Relaxed structures from a DFT study of interstitial O in a stack of amorphous Ta2O5 between TiN(001) electrodes with 5.2 more O per nm²

They can include metastable forms and reference structures, such as a clean host or a free molecule. Learned potentials proposed many of the starting structures, and made any amorphous part.

A periodic cell (N65O113Ta40Ti65), relaxed in r2SCAN:
283
Lattice="10.79 0 0 0 10.79 0 -1.1909 1.031 29.9205" pbc="T T T"
Ti 4.643 4.634 0.022
Ti 10.397 7.958 0.037
Ti 3.845 8.721 0.014
Ti 1.346 10.446 0.017
Ti 5.611 0.55 0.109
Ti 9.56 1.258 0.054
Ti 7.161 2.985 0.094
Ti 0.613 3.705 0.09
N 2.629 4.184 0.202
Ti 6.55 7.024 0.223
N 5.948 9.158 0.225
N 3.446 0.035 0.305
N 0.984 1.7 0.291
N 5.092 2.544 0.252
N 9.263 3.299 0.309
N 6.819 5.027 0.314
N 0.124 5.863 0.261
N 4.207 6.689 0.302
N 8.483 7.327 0.307
N 1.794 8.358 0.28
N 10.192 10.017 0.346
N 7.57 1.039 0.384
N 5.535 0.462 2.314
Ti 7.611 0.845 2.326
N 9.678 1.282 2.338
N 7.181 2.966 2.349
N 0.553 3.77 2.295
Ti 2.626 4.183 2.343
N 4.695 4.613 2.301
Ti 0.135 5.848 2.33
N 2.196 6.264 2.317
Ti 4.237 6.679 2.312
N 6.372 7.099 2.296
Ti 8.463 7.54 2.328
N 10.508 7.928 2.307
Ti 1.771 8.347 2.33
N 3.876 8.76 2.309
Ti 6.009 9.185 2.293
Ti 10.042 10.001 2.276
N 1.387 10.42 2.334
Ti 3.466 10.834 2.312
Ti 0.994 1.691 2.351
N 3.042 2.117 2.353
Ti 5.083 2.548 2.373
Ti 9.27 3.354 2.362
Ti 6.795 5.028 2.375
N 8.861 5.415 2.367
N 8.027 9.59 2.42
Ti 0.536 3.78 4.448
N 2.626 4.193 4.433
Ti 4.708 4.612 4.446
N 0.127 5.855 4.439
N 4.285 6.685 4.444
Ti 6.363 7.106 4.423
N 1.79 8.347 4.432
N 5.948 9.176 4.44
N 3.46 10.83 4.446
Ti 5.545 0.455 4.458
N 7.604 0.877 4.485
Ti 9.673 1.278 4.481
N 0.961 1.698 4.453
Ti 3.048 2.1 4.508
N 5.118 2.536 4.469
Ti 7.193 2.96 4.476
N 9.263 3.363 4.474
N 6.774 5.025 4.491
Ti 8.842 5.433 4.461
Ti 2.205 6.279 4.47
N 8.431 7.513 4.466
Ti 10.491 7.935 4.476
Ti 3.876 8.771 4.459
Ti 8.012 9.594 4.504
N 10.091 10.008 4.465
Ti 1.377 10.412 4.456
Ti 2.642 4.212 6.539
Ti 0.096 5.845 6.543
Ti 1.787 8.354 6.525
N 5.537 0.463 6.608
Ti 7.611 0.877 6.615
N 9.669 1.298 6.638
Ti 0.934 1.688 6.555
N 3.047 2.117 6.63
Ti 5.158 2.55 6.582
Ti 9.239 3.374 6.598
N 0.544 3.78 6.585
N 4.709 4.609 6.608
Ti 6.774 5.048 6.624
N 8.835 5.448 6.596
N 2.205 6.269 6.594
Ti 4.317 6.658 6.55
N 6.354 7.097 6.595
Ti 8.393 7.5 6.608
N 10.49 7.935 6.598
N 3.87 8.75 6.577
Ti 5.958 9.176 6.587
N 8.019 9.594 6.639
Ti 10.075 10.029 6.584
N 1.374 10.419 6.587
Ti 3.467 10.826 6.564
N 7.192 2.96 6.654
N 0.988 1.694 8.611
Ti 3.031 2.111 8.629
N 9.277 3.407 8.634
N 2.628 4.182 8.574
N 0.11 5.861 8.611
N 4.276 6.66 8.646
N 8.405 7.51 8.649
N 1.771 8.333 8.572
N 5.929 9.171 8.595
N 3.45 10.846 8.629
N 7.615 0.885 8.719
N 5.128 2.529 8.682
N 6.76 5.057 8.735
Ti 2.206 6.26 8.74
Ti -0.249 7.944 8.72
Ti 3.835 8.712 8.72
N 10.085 10.038 8.671
Ti 0.542 3.817 8.775
Ti 7.232 2.986 8.927
Ti 8.017 9.598 8.945
Ti 1.359 10.425 8.918
Ti 5.534 0.454 8.966
Ti 9.717 1.298 8.964
Ti 4.64 4.56 9.028
Ti 8.858 5.521 9.13
Ti 6.292 7.117 9.052
O 3.65 8.804 10.532
O 0.639 3.731 10.566
O 2.18 6.123 10.643
O -0.281 7.967 10.57
O 7.528 3.144 10.737
O 7.779 9.493 10.741
O 1.618 10.436 10.682
O 5.262 10.995 10.705
O 10.027 1.482 10.787
O 4.286 4.269 10.783
O 6.167 7.441 10.802
O 9 5.821 10.899
O 3.219 1.705 11.186
Ta 3.451 10.44 11.403
Ta 0.197 2.568 12.012
Ta 9.852 7.229 12.093
Ta 6.692 8.791 12.178
Ta 3.922 3.076 12.316
Ta 2.185 5.69 12.394
O 5.743 2.755 12.495
Ta 7.54 3.468 12.595
O 9.558 3.476 12.717
O 1.968 3.7 12.669
O 4.766 9.511 12.677
O 8.156 7.76 12.842
O 0.367 6.042 12.854
O 2.895 7.272 13.027
O -0.105 8.758 12.98
O 0.8 1.129 13.127
O 6.945 5.128 13.213
O 2.557 10.037 13.176
O 7.068 10.379 13.21
O 4.068 4.985 13.314
O 5.624 7.567 13.621
Ta 0.629 10.161 13.949
O 3.797 2.042 14.045
O 7.746 2.245 14.027
Ta 3.772 8.596 14.123
O 9.521 10.759 14.129
Ta 5.543 5.783 14.446
Ta 7.845 11.263 14.691
O 1.693 8.524 14.915
O 5.607 3.983 15.357
O 4.176 6.902 15.444
O 4.227 9.778 15.549
O 5.991 1.052 15.734
Ta 4.555 2.448 15.674
O 7.015 6.324 15.794
O 9.712 7.933 15.763
O 7.217 9.665 15.754
O 0.534 10.507 15.853
O 3.075 3.538 16.198
O 0.972 5.819 16.203
Ta 0.819 7.652 16.436
O 8.866 1.072 16.493
Ta 7.963 8.059 16.469
O 0.554 2.725 16.622
Ta 0.071 1.05 17.135
Ta 5.341 10.317 17.068
O 5.71 8.404 17.241
O 4.141 1.35 17.348
Ta 1.749 4.317 17.305
O 2.508 8.031 17.305
O 7.591 3.329 17.448
O 5.276 5.464 17.521
Ta 4.117 7.035 17.545
Ta 7.079 5.141 17.689
O 8.384 6.555 17.847
O 2.866 5.605 18.026
O 8.512 8.998 17.976
O 0.101 7.791 18.241
O 6.713 11.152 18.22
O 1.527 11.278 18.222
Ta 8.044 1.655 18.275
O 4.081 10.104 18.643
O 9.83 1.209 18.768
O 2.476 2.992 18.773
O 0.438 4.431 18.771
Ta 3.084 1.117 19.153
O 4.499 7.558 19.283
Ta 9.33 7.781 19.345
O 6.984 5.146 19.516
O 7.946 2.443 20.026
O 7.359 7.985 20.135
Ta 1.176 3.661 20.32
O 4.617 1.332 20.36
Ta 3.638 8.89 20.362
O 9.172 6.306 20.454
O 9.608 9.098 20.745
O 2.504 10.453 20.681
O 1.82 1.855 20.759
O 2.373 4.857 20.987
O 7.021 10.671 21.123
O -0.5 3.482 21.22
Ta 7.177 6.305 21.159
O 2.703 7.547 21.191
O 5.298 6.037 21.398
Ta 8.453 3.116 21.74
O 4.81 9.324 21.683
Ta 8.018 9.235 21.761
Ta 5.58 0.91 21.988
O 7.871 4.8 22.209
Ta 3.543 5.98 22.199
O 6.632 2.349 22.3
Ta 2.025 0.784 22.465
O 7.422 7.617 22.605
O 3.931 1.498 22.93
O 0.382 11.077 23.142
O 9.072 2.138 23.228
O 3.959 4.409 23.174
O 1.776 6.02 23.237
O 1.764 2.506 23.3
O 8.715 10.104 23.28
O 4.198 7.35 23.452
O 2.821 10.027 23.488
O 5.772 10.483 23.591
Ta 4.414 9.188 23.866
Ta 9.556 11.471 24.33
Ta 3.302 3.007 24.363
Ta 1.378 5.968 24.988
O 0.53 7.752 25.07
O 5.118 3.086 25.289
O 2.4 4.311 25.358
O -0.273 5.154 25.441
O 0.123 1.606 25.504
O 8.208 1.191 25.661
O 2.899 1.535 25.652
O 4.58 8.882 25.747
O 9.561 10.037 25.833
O 7.871 4.325 25.862
O 5.487 5.976 25.979
O 2.704 6.914 26.012
Ta 6.081 4.22 26.349
O 9.232 7.294 26.421
O 1.285 10.036 26.464
Ta -0.075 8.638 26.576
Ta 1.406 1.121 26.71
Ta 9.141 5.497 26.749
Ta 4.338 7.201 26.814
Ta 8.516 11.094 27.33
O 6.81 10.478 27.621
O 1.787 2.623 28.015
O 0.764 7.619 28.037
O 5.882 3.862 28.127
O 7.674 6.045 28.07
O -0.11 11.523 28.125
O 8.348 2.019 28.2
O -0.657 4.804 28.166
O 3.736 5.964 28.179
O 5.186 8.231 28.23
O 9.29 9.302 28.152
O 3.084 9.877 28.201
Ti 4.958 10.284 28.209
O 4.578 1.27 28.254
Ti 1.865 3.079 29.719
Ti 7.714 6.361 29.813
Ti 0.945 7.34 29.81

A periodic cell (N65O113Ta40Ti65), relaxed in r2SCAN:
283
Lattice="10.79 0 0 0 10.79 0 -1.1909 1.031 29.9205" pbc="T T T"
Ti 9.643 1.308 0.049
Ti 7.15 2.977 0.125
Ti 0.562 3.783 0.113
Ti 6.428 7.107 0.118
Ti 1.334 10.45 0.074
Ti 5.325 0.626 0.228
N 2.582 4.234 0.223
N 0.931 1.727 0.292
N 5.017 2.584 0.27
N 9.215 3.335 0.321
N 6.766 5.043 0.301
N 0.084 5.893 0.262
N 4.193 6.738 0.282
N 8.417 7.41 0.267
N 1.765 8.387 0.306
N 5.886 9.186 0.324
N 10.147 10.032 0.321
N 3.386 0.129 0.395
N 7.569 0.922 0.357
N 5.477 0.504 2.325
N 9.642 1.306 2.348
N 7.141 2.974 2.326
N 0.512 3.808 2.309
Ti 2.591 4.224 2.341
N 4.656 4.65 2.32
Ti 0.086 5.887 2.327
N 2.161 6.298 2.325
Ti 4.216 6.708 2.308
N 6.326 7.126 2.304
Ti 8.407 7.563 2.299
N 10.464 7.952 2.311
Ti 1.751 8.365 2.331
N 3.829 8.792 2.343
Ti 5.942 9.187 2.321
Ti 10.02 10.017 2.292
N 1.336 10.445 2.336
Ti 7.586 0.854 2.352
Ti 0.947 1.731 2.38
N 2.991 2.163 2.396
Ti 5.03 2.605 2.402
Ti 9.224 3.385 2.367
Ti 6.747 5.064 2.357
N 8.814 5.451 2.356
N 7.985 9.609 2.416
Ti 3.396 10.872 2.409
N 2.587 4.227 4.446
N 0.087 5.884 4.444
N 1.751 8.371 4.446
Ti 5.507 0.482 4.474
N 7.566 0.9 4.49
Ti 9.635 1.307 4.484
N 0.922 1.729 4.47
Ti 3.003 2.146 4.526
N 5.08 2.567 4.486
Ti 7.158 2.986 4.471
N 9.224 3.391 4.479
Ti 0.494 3.815 4.457
Ti 4.67 4.646 4.465
N 6.737 5.054 4.488
Ti 8.801 5.468 4.462
Ti 2.167 6.305 4.48
N 4.248 6.711 4.452
Ti 6.328 7.127 4.452
N 8.391 7.537 4.462
Ti 10.451 7.952 4.485
Ti 3.835 8.788 4.485
N 5.909 9.202 4.464
Ti 7.975 9.612 4.503
N 10.05 10.031 4.468
Ti 1.335 10.433 4.467
N 3.415 10.86 4.485
Ti 1.747 8.379 6.541
N 5.502 0.489 6.62
Ti 7.582 0.898 6.613
N 9.635 1.323 6.643
Ti 0.894 1.712 6.567
Ti 5.127 2.578 6.595
Ti 9.204 3.4 6.604
N 0.51 3.807 6.594
Ti 2.608 4.237 6.556
N 4.676 4.634 6.623
Ti 6.741 5.073 6.63
N 8.801 5.472 6.599
Ti 0.059 5.869 6.551
N 2.169 6.294 6.605
Ti 4.283 6.683 6.565
N 6.321 7.121 6.611
Ti 8.361 7.526 6.614
N 10.455 7.959 6.605
N 3.837 8.774 6.594
Ti 5.927 9.197 6.599
N 7.984 9.618 6.644
Ti 10.041 10.052 6.589
N 1.335 10.443 6.601
Ti 3.432 10.853 6.574
N 3.012 2.143 6.651
N 7.159 2.985 6.656
N 0.956 1.717 8.62
N 9.249 3.427 8.636
N 2.596 4.206 8.585
N 0.078 5.884 8.618
N 1.739 8.356 8.584
N 5.9 9.195 8.61
N 3.417 10.868 8.644
N 7.585 0.909 8.723
Ti 2.998 2.132 8.656
N 5.1 2.554 8.688
N 6.733 5.077 8.742
N 4.244 6.683 8.657
N 8.375 7.531 8.659
Ti -0.286 7.967 8.729
Ti 3.806 8.737 8.729
N 10.052 10.06 8.678
Ti 0.512 3.84 8.788
Ti 2.173 6.286 8.753
Ti 7.205 3.007 8.933
Ti 1.33 10.446 8.939
Ti 5.508 0.477 8.97
Ti 9.687 1.32 8.983
Ti 4.612 4.585 9.034
Ti 7.985 9.621 8.961
Ti 8.831 5.539 9.139
Ti 6.267 7.139 9.055
O 3.627 8.825 10.542
O 0.618 3.746 10.573
O 2.155 6.137 10.646
O -0.308 7.982 10.578
O 7.528 3.151 10.733
O 7.759 9.513 10.75
O 1.598 10.456 10.697
O 5.242 11.028 10.71
O 10.015 1.495 10.795
O 4.264 4.289 10.785
O 6.158 7.452 10.805
O 8.992 5.823 10.906
O 3.195 1.732 11.169
Ta 3.442 10.463 11.409
Ta 0.202 2.575 12.026
Ta 9.853 7.225 12.104
Ta 6.686 8.79 12.196
Ta 3.922 3.085 12.323
Ta 2.188 5.688 12.395
O 5.744 2.761 12.48
Ta 7.543 3.467 12.593
O 9.562 3.483 12.728
O 1.957 3.694 12.675
O 4.768 9.518 12.672
O 8.162 7.759 12.847
O 0.372 6.037 12.863
O 2.905 7.268 13.015
O -0.087 8.744 12.988
O 0.799 1.128 13.132
O 6.949 5.13 13.193
O 2.563 10.044 13.181
O 7.078 10.366 13.23
O 4.06 4.97 13.313
O 5.627 7.562 13.613
O 3.812 2.01 14.022
O 7.754 2.235 14.016
Ta 0.639 10.153 13.951
Ta 3.777 8.592 14.118
O 9.539 10.751 14.125
Ta 5.571 5.776 14.457
Ta 7.868 11.263 14.702
O 1.723 8.512 14.915
O 5.626 3.956 15.321
O 4.188 6.885 15.431
O 4.258 9.761 15.543
O 6.022 1.035 15.716
Ta 4.579 2.422 15.651
O 7.036 6.309 15.764
O 9.732 7.917 15.761
O 7.245 9.662 15.768
O 0.544 10.468 15.859
O 3.099 3.51 16.165
O 0.995 5.806 16.194
Ta 0.839 7.64 16.437
O 8.897 1.058 16.495
Ta 7.984 8.042 16.473
O 0.584 2.696 16.602
Ta 0.11 1.023 17.137
Ta 5.394 10.287 17.05
O 5.752 8.369 17.216
O 4.187 1.331 17.331
Ta 1.772 4.29 17.273
O 2.536 8.004 17.309
O 7.63 3.303 17.452
O 5.315 5.431 17.49
Ta 4.143 6.997 17.523
Ta 7.115 5.112 17.705
O 8.407 6.532 17.835
O 2.902 5.569 17.999
O 8.535 8.973 17.981
O 0.121 7.781 18.235
O 6.747 11.144 18.211
O 1.581 11.261 18.205
Ta 8.086 1.637 18.291
O 4.136 10.071 18.615
O 2.515 2.959 18.733
O 0.476 4.402 18.744
O 9.877 1.175 18.768
Ta 3.155 1.086 19.131
O 4.554 7.506 19.258
Ta 9.355 7.762 19.36
O 7.02 5.111 19.52
O 8.014 2.421 20.04
O 7.406 7.944 20.145
O 4.693 1.311 20.336
Ta 1.239 3.624 20.282
Ta 3.673 8.825 20.327
O 9.218 6.263 20.437
O 2.579 10.421 20.641
O 1.922 1.839 20.747
O 9.656 9.054 20.771
O 2.436 4.819 20.944
O 7.098 10.638 21.095
O -0.419 3.448 21.197
Ta 7.236 6.279 21.175
O 2.75 7.489 21.172
O 5.362 5.97 21.393
O 4.877 9.237 21.623
Ta 8.545 3.083 21.763
Ta 8.085 9.228 21.817
Ta 5.672 0.889 21.96
O 7.959 4.77 22.213
Ta 3.599 5.902 22.184
O 6.735 2.309 22.323
Ta 2.126 11.528 22.427
O 7.471 7.589 22.62
O 4.033 1.449 22.927
O 0.467 11.02 23.026
O 9.226 2.136 23.241
O 4.014 4.329 23.161
O 1.838 5.917 23.23
O 1.844 2.419 23.336
O 8.817 10.106 23.285
O 4.242 7.274 23.404
O 2.9 9.968 23.427
O 5.88 10.402 23.509
Ta 4.497 9.121 23.766
Ta 9.765 11.465 24.333
Ta 3.373 2.947 24.381
Ta 1.41 5.886 24.979
O 0.479 7.603 24.995
O 5.178 3.079 25.324
O 2.468 4.242 25.367
O 0.357 1.328 25.537
O -0.228 5.036 25.478
O 4.633 8.773 25.62
O 8.457 1.278 25.679
O 3.054 1.449 25.695
O 9.607 9.972 25.799
O 7.87 4.284 25.873
O 5.504 5.972 26
O 2.679 6.881 26.018
O 1.352 9.814 26.282
Ta 6.093 4.228 26.399
O 9.225 7.214 26.393
Ta -0.039 8.552 26.512
Ta 9.169 5.432 26.731
Ta 4.342 7.235 26.762
Ta 1.706 11.653 26.826
Ta 8.838 11.168 27.3
O 7.129 10.509 27.691
O 1.845 2.534 28.033
O 0.786 7.591 28.041
O 7.654 6.018 28.061
O 9.407 9.249 28.135
O -0.067 11.476 28.112
O 8.412 2.092 28.206
O 5.876 3.832 28.178
O -0.656 4.803 28.2
O 3.692 5.906 28.151
O 5.039 8.216 28.222
O 2.596 10.444 28.239
O 4.797 1.245 28.392
Ti 6.097 11.106 29.077
Ti 1.766 3.121 29.691
Ti 7.632 6.391 29.781
Ti 0.949 7.38 29.81
Ti 3.446 5.68 29.876
Ti 9.195 8.994 29.915
Ti 2.642 9.864 29.878

A periodic cell (N65O113Ta40Ti65), relaxed in r2SCAN:
283
Lattice="10.79 0 0 0 10.79 0 -1.1909 1.031 29.9205" pbc="T T T"
Ti 10.315 8.01 -0.002
Ti 5.648 0.409 0.112
Ti 9.514 1.162 0.055
Ti 0.609 3.646 0.119
Ti 4.606 4.651 0.099
Ti 6.472 7.183 0.133
Ti 3.863 8.766 0.054
Ti 1.355 10.425 0.13
Ti 7.128 2.96 0.164
N 2.614 4.172 0.205
N 0.982 1.673 0.282
N 5.084 2.511 0.27
N 9.239 3.259 0.308
N 6.788 5.042 0.31
N 0.077 5.879 0.264
N 4.17 6.712 0.276
N 8.433 7.363 0.287
N 1.754 8.335 0.307
N 3.469 0.041 0.353
N 7.567 0.994 0.409
N 5.8 9.125 0.391
N 10.205 10.004 0.416
N 9.66 1.27 2.343
N 7.156 2.96 2.344
Ti 9.258 3.335 2.348
N 0.53 3.76 2.292
Ti 2.597 4.174 2.334
N 4.67 4.613 2.286
Ti 6.776 5.051 2.335
N 8.832 5.413 2.348
Ti 0.098 5.853 2.308
N 2.167 6.259 2.322
Ti 4.21 6.684 2.325
N 6.338 7.098 2.299
Ti 8.426 7.54 2.325
N 10.473 7.918 2.322
Ti 1.739 8.328 2.345
N 3.827 8.752 2.338
Ti 5.975 9.165 2.321
Ti 10.018 9.984 2.33
N 5.519 0.455 2.355
Ti 7.591 0.821 2.366
Ti 0.983 1.683 2.368
N 3.025 2.111 2.382
Ti 5.056 2.535 2.36
N 1.377 10.412 2.36
Ti 3.461 10.839 2.36
N 7.999 9.58 2.451
Ti 0.513 3.776 4.447
N 2.604 4.19 4.437
Ti 4.689 4.613 4.433
N 0.1 5.847 4.44
N 4.259 6.68 4.449
N 1.764 8.338 4.448
Ti 5.526 0.453 4.489
N 7.583 0.873 4.503
Ti 9.651 1.278 4.491
N 0.942 1.695 4.465
Ti 3.033 2.104 4.526
N 5.099 2.532 4.476
Ti 7.171 2.961 4.475
N 9.241 3.357 4.474
N 6.752 5.025 4.483
Ti 8.817 5.426 4.461
Ti 2.178 6.269 4.478
Ti 6.337 7.094 4.451
N 8.404 7.504 4.47
Ti 10.465 7.921 4.494
Ti 3.846 8.76 4.481
N 5.922 9.167 4.479
Ti 7.99 9.583 4.54
N 10.068 10.002 4.486
Ti 1.357 10.406 4.469
N 3.439 10.827 4.475
Ti 2.622 4.203 6.548
Ti 1.761 8.351 6.54
N 5.517 0.461 6.631
Ti 7.59 0.875 6.621
N 9.65 1.296 6.648
Ti 0.917 1.684 6.566
N 3.028 2.115 6.641
Ti 5.135 2.553 6.596
Ti 9.22 3.377 6.602
N 0.525 3.776 6.59
N 4.689 4.605 6.609
Ti 6.756 5.043 6.633
N 8.813 5.441 6.599
Ti 0.073 5.84 6.55
N 2.181 6.264 6.601
Ti 4.295 6.651 6.555
N 6.333 7.091 6.611
Ti 8.372 7.491 6.614
N 10.469 7.929 6.609
N 3.849 8.743 6.593
Ti 5.936 9.168 6.608
Ti 10.059 10.023 6.596
N 1.354 10.415 6.603
Ti 3.447 10.826 6.581
N 7.173 2.961 6.659
N 7.998 9.59 6.665
N 0.969 1.691 8.62
Ti 3.014 2.111 8.64
N 9.263 3.405 8.639
N 2.612 4.182 8.581
N 0.087 5.856 8.62
N 1.751 8.33 8.584
N 5.91 9.165 8.616
N 7.597 0.888 8.731
N 5.111 2.533 8.692
N 6.742 5.056 8.739
Ti 2.187 6.255 8.738
N 4.256 6.654 8.655
N 8.386 7.501 8.664
Ti -0.271 7.939 8.721
Ti 3.815 8.707 8.726
N 10.067 10.037 8.682
N 3.43 10.84 8.653
Ti 0.521 3.814 8.778
Ti 7.214 2.982 8.92
Ti 8.001 9.597 8.926
Ti 1.34 10.423 8.935
Ti 5.523 0.452 8.963
Ti 9.697 1.294 8.963
Ti 4.622 4.567 9.033
Ti 8.842 5.519 9.143
Ti 6.277 7.116 9.055
O 3.636 8.791 10.545
O 0.644 3.726 10.574
O 2.157 6.129 10.648
O -0.292 7.972 10.578
O 7.527 3.156 10.735
O 7.774 9.503 10.743
O 1.606 10.442 10.697
O 5.258 10.998 10.71
O 10.008 1.481 10.799
O 4.268 4.29 10.797
O 6.163 7.436 10.815
O 8.996 5.819 10.918
O 3.216 1.713 11.182
Ta 3.453 10.437 11.389
Ta 0.187 2.561 12.005
Ta 9.85 7.231 12.096
Ta 6.7 8.797 12.159
Ta 3.917 3.077 12.307
Ta 2.182 5.698 12.395
O 5.745 2.781 12.501
Ta 7.545 3.484 12.584
O 9.563 3.488 12.718
O 1.985 3.715 12.68
O 4.776 9.514 12.67
O 8.162 7.775 12.847
O 0.374 6.055 12.869
O 2.917 7.277 13.024
O -0.094 8.768 12.982
O 0.813 1.139 13.135
O 6.957 5.149 13.212
O 2.57 10.048 13.176
O 7.072 10.385 13.222
O 4.088 4.999 13.332
O 5.634 7.581 13.635
Ta 0.64 10.168 13.944
O 3.815 2.053 14.049
O 7.759 2.253 14.014
Ta 3.781 8.606 14.112
O 9.538 10.77 14.135
Ta 5.546 5.792 14.421
Ta 7.855 11.277 14.675
O 1.711 8.531 14.903
O 5.647 3.999 15.372
O 4.179 6.918 15.449
O 4.244 9.794 15.551
O 6.016 1.067 15.718
Ta 4.587 2.472 15.665
O 7.022 6.332 15.808
O 9.713 7.941 15.759
O 7.22 9.695 15.785
O 0.542 10.485 15.869
O 3.101 3.569 16.174
O 0.986 5.839 16.152
Ta 0.823 7.672 16.413
O 8.895 1.097 16.492
Ta 7.963 8.063 16.473
O 0.582 2.733 16.585
Ta 5.393 10.324 17.028
Ta 0.097 1.061 17.118
Ta 1.752 4.343 17.244
O 5.733 8.408 17.238
O 2.509 8.062 17.298
O 4.19 1.388 17.351
O 7.597 3.337 17.454
O 5.262 5.471 17.526
Ta 4.11 7.047 17.52
Ta 7.067 5.147 17.663
O 8.388 6.55 17.841
O 2.852 5.631 18.003
O 8.531 8.991 17.982
O 0.116 7.765 18.228
O 6.744 11.174 18.215
O 1.578 11.333 18.209
Ta 8.079 1.667 18.269
O 4.126 10.135 18.629
O 2.498 3.029 18.742
O 0.441 4.446 18.714
O 9.874 1.219 18.758
Ta 3.131 1.172 19.129
O 4.493 7.581 19.269
Ta 9.348 7.753 19.329
O 6.969 5.164 19.502
O 8.002 2.449 20.029
O 7.384 7.973 20.128
Ta 1.203 3.709 20.266
Ta 3.675 8.97 20.294
O 4.669 1.345 20.367
O 9.18 6.278 20.443
O 2.519 10.503 20.62
O 9.664 9.053 20.735
O 1.926 1.956 20.797
O 2.369 4.94 20.942
Ta 7.193 6.301 21.138
O 7.074 10.636 21.102
O -0.444 3.519 21.189
O 2.71 7.617 21.174
O 5.287 6.076 21.398
O 4.822 9.395 21.631
Ta 8.512 3.118 21.741
Ta 8.091 9.22 21.769
Ta 5.651 0.874 21.963
Ta 3.506 6.108 22.112
O 7.878 4.787 22.195
O 6.732 2.289 22.318
Ta 2.074 0.811 22.444
O 7.478 7.606 22.596
O 4.034 1.51 22.959
O 0.405 11.092 22.983
O 4.01 4.401 23.065
O 9.225 2.187 23.214
O 8.791 10.148 23.23
O 1.848 5.995 23.26
O 4.223 7.377 23.447
O 2.816 10.031 23.41
O 1.854 2.402 23.488
O 5.806 10.439 23.593
Ta 4.399 9.207 23.855
Ta 3.495 3.107 24.231
Ta 9.684 11.493 24.304
Ta 1.393 5.913 25.013
O 0.412 7.621 25.025
O 2.504 4.274 25.324
O 5.118 3.067 25.375
O 8.26 1.286 25.5
O 0.318 1.39 25.513
O -0.241 5.072 25.506
O 4.389 8.988 25.748
O 9.437 9.99 25.738
O 7.851 4.255 25.911
O 3.323 0.914 26.003
O 5.489 6.024 26.018
O 2.635 6.939 26.027
O 1.203 9.819 26.294
Ta 6.067 4.266 26.421
O 9.103 7.226 26.374
Ta -0.213 8.567 26.497
Ta 9.125 5.433 26.765
Ta 1.504 11.63 26.848
Ta 4.269 7.174 26.891
O 6.39 10.504 26.953
Ta 8.143 10.967 27.046
Ti 4.415 10.712 27.146
O 1.932 2.542 27.963
O 0.599 7.641 28.022
O 7.648 5.994 28.081
O 9.045 9.429 28.094
O 2.874 10.221 28.122
O 8.25 1.669 28.203
O 5.88 3.851 28.165
O -0.683 4.765 28.19
O 3.713 5.939 28.178
O 4.998 8.354 28.185
O 0.195 11.382 28.23
O 4.705 1.303 28.25
Ti 1.924 3.022 29.66
Ti 7.662 6.353 29.828
Ti 0.875 7.388 29.803
